Relaxed structures: FrKCl2

In FrKCl2, every Cl atom was replaced by F or Br. Each began in the structure of FrKCl2, and the atoms and the lattice relaxed within its symmetry.

FrKCl2 (R-3m), relaxed in LDA+SOC (VASP):
{"group": "R-3m", "cell": {"a": 4.523, "c": 22.923}, "sites": [["Cl", "6c", 0, 0, 0.2382], ["Fr", "3a", 0, 0, 0], ["K", "3b", 0, 0, 0.5]]}

FrKF2 (R-3m), relaxed in PBEsol (our DFT code):
{"group": "R-3m", "cell": {"a": 4.016, "c": 19.994}, "sites": [["F", "6c", 0, 0, 0.2386], ["Fr", "3a", 0, 0, 0], ["K", "3b", 0, 0, 0.5]]}

FrKF2 (R-3m), relaxed in r2SCAN+D3(BJ) (our DFT code):
{"group": "R-3m", "cell": {"a": 4.035, "c": 19.857}, "sites": [["F", "6c", 0, 0, 0.2373], ["Fr", "3a", 0, 0, 0], ["K", "3b", 0, 0, 0.5]]}

FrKBr2 (R-3m), relaxed in LDA+SOC (VASP):
{"group": "R-3m", "cell": {"a": 4.739, "c": 23.885}, "sites": [["Br", "6c", 0, 0, 0.2386], ["Fr", "3a", 0, 0, 0], ["K", "3b", 0, 0, 0.5]]}

FrKBr2 (R-3m), relaxed in r2SCAN+D3(BJ) (our DFT code):
{"group": "R-3m", "cell": {"a": 4.868, "c": 24.72}, "sites": [["Br", "6c", 0, 0, 0.2386], ["Fr", "3a", 0, 0, 0], ["K", "3b", 0, 0, 0.5]]}

FrKBr2 (R-3m), held on the lattice of FrKCl2, relaxed in r2SCAN (our DFT code):
{"group": "R-3m", "cell": {"a": 4.697, "c": 23.77}, "sites": [["Br", "6c", 0, 0, 0.2375], ["Fr", "3a", 0, 0, 0], ["K", "3b", 0, 0, 0.5]]}

FrKBr2 (R-3m), held on the lattice of FrKCl2, relaxed in PBEsol (our DFT code):
{"group": "R-3m", "cell": {"a": 4.66, "c": 23.323}, "sites": [["Br", "6c", 0, 0, 0.2381], ["Fr", "3a", 0, 0, 0], ["K", "3b", 0, 0, 0.5]]}

FrKBr2 (R-3m), held on the lattice of FrKCl2, relaxed in r2SCAN+D3(BJ) (our DFT code):
{"group": "R-3m", "cell": {"a": 4.65, "c": 23.669}, "sites": [["Br", "6c", 0, 0, 0.2373], ["Fr", "3a", 0, 0, 0], ["K", "3b", 0, 0, 0.5]]}
